Relaxed crystal structures

Cs2IBr (R-3m), relaxed in r2SCAN:
{"group": "R-3m", "cell": {"a": 5.332, "c": 26.189}, "sites": [["I", "3a", 0, 0, 0], ["Br", "3b", 0, 0, 0.5], ["Cs", "6c", 0, 0, 0.2442]]}

Li2IBr (R-3m), relaxed in r2SCAN:
{"group": "R-3m", "cell": {"a": 4.084, "c": 19.909}, "sites": [["I", "3a", 0, 0, 0], ["Br", "3b", 0, 0, 0.5], ["Li", "6c", 0, 0, 0.244]]}
